Relaxed crystal structures

Mg2ZrN2 (P-3m1), relaxed in vdW-DF-cx:
{"group": "P-3m1", "cell": {"a": 3.191, "c": 7.726}, "sites": [["Mg", "2d", "1/3", "2/3", 0.3273], ["Zr", "1a", 0, 0, 0], ["N", "2d", "1/3", "2/3", 0.8345]]}

MgNb2N2 (P-3m1), relaxed in vdW-DF-cx:
{"group": "P-3m1", "cell": {"a": 3.02, "c": 7.647}, "sites": [["Mg", "1a", 0, 0, 0], ["Nb", "2d", "1/3", "2/3", 0.3377], ["N", "2d", "1/3", "2/3", 0.8257]]}

MgNb2N2 (R-3m), no spin, relaxed in vdW-DF-cx:
{"group": "R-3m", "cell": {"a": 3.067, "c": 22.371}, "sites": [["Mg", "3a", 0, 0, 0], ["Nb", "6c", 0, 0, 0.22], ["N", "6c", 0, 0, 0.3928]]}

MgBe2N2 (P-3m1), relaxed in vdW-DF-cx:
{"group": "P-3m1", "cell": {"a": 2.95, "c": 5.088}, "sites": [["Mg", "1a", 0, 0, 0], ["Be", "2d", "1/3", "2/3", 0.3713], ["N", "2d", "1/3", "2/3", 0.723]]}

Mg2TaN2 (P-3m1), relaxed in vdW-DF-cx:
{"group": "P-3m1", "cell": {"a": 3.053, "c": 7.726}, "sites": [["Mg", "2d", "1/3", "2/3", 0.3316], ["Ta", "1a", 0, 0, 0], ["N", "2d", "1/3", "2/3", 0.8342]]}

Mg2Zr2N (P-3m1), relaxed in vdW-DF-cx:
{"group": "P-3m1", "cell": {"a": 3.271, "c": 10.143}, "sites": [["N", "1a", 0, 0, 0], ["Zr", "2d", "1/3", "2/3", 0.1208], ["Mg", "2d", "1/3", "2/3", 0.627]]}

MgHf2N2 (P-3m1), relaxed in vdW-DF-cx:
{"group": "P-3m1", "cell": {"a": 3.182, "c": 7.692}, "sites": [["Mg", "1a", 0, 0, 0], ["Hf", "2d", "1/3", "2/3", 0.325], ["N", "2d", "1/3", "2/3", 0.8265]]}

Mg2HfN2 (P-3m1), relaxed in vdW-DF-cx:
{"group": "P-3m1", "cell": {"a": 3.169, "c": 7.7}, "sites": [["Mg", "2d", "1/3", "2/3", 0.3297], ["Hf", "1a", 0, 0, 0], ["N", "2d", "1/3", "2/3", 0.8377]]}

YMg2N2 (P-3m1), relaxed in vdW-DF-cx:
{"group": "P-3m1", "cell": {"a": 3.493, "c": 6.174}, "sites": [["Mg", "2d", "1/3", "2/3", 0.3588], ["Y", "1a", 0, 0, 0], ["N", "2d", "1/3", "2/3", 0.7352]]}

MgTi2N2 (P-3m1), relaxed in vdW-DF-cx:
{"group": "P-3m1", "cell": {"a": 3.383, "c": 7.468}, "sites": [["Mg", "1a", 0, 0, 0], ["Ti", "2d", "1/3", "2/3", 0.3606], ["N", "2d", "1/3", "2/3", 0.6401]]}

Ti2N2S (P-3m1), no spin, relaxed in vdW-DF-cx:
{"group": "P-3m1", "cell": {"a": 3.362, "c": 6.086}, "sites": [["S", "1a", 0, 0, 0], ["Ti", "2d", "1/3", "2/3", 0.3002], ["N", "2d", "1/3", "2/3", 0.636]]}

Sc2Mg2N (P-3m1), relaxed in vdW-DF-cx:
{"group": "P-3m1", "cell": {"a": 3.216, "c": 10.375}, "sites": [["N", "1a", 0, 0, 0], ["Sc", "2d", "1/3", "2/3", 0.1156], ["Mg", "2d", "1/3", "2/3", 0.6274]]}

Sc2Mg2N (R-3m), relaxed in vdW-DF-cx:
{"group": "R-3m", "cell": {"a": 3.205, "c": 31.182}, "sites": [["N", "3a", 0, 0, 0], ["Sc", "6c", 0, 0, 0.2949], ["Mg", "6c", 0, 0, 0.1246]]}

Sc2Mg2N (P-3m1), relaxed in vdW-DF-cx:
{"group": "P-3m1", "cell": {"a": 3.198, "c": 20.905}, "sites": [["Sc", "1a", 0, 0, 0], ["N", "2d", "1/3", "2/3", 0.0639], ["Sc", "2d", "1/3", "2/3", 0.882], ["Mg", "2c", 0, 0, 0.2466], ["Mg", "2d", "1/3", "2/3", 0.6267], ["Sc", "1b", 0, 0, 0.5]]}
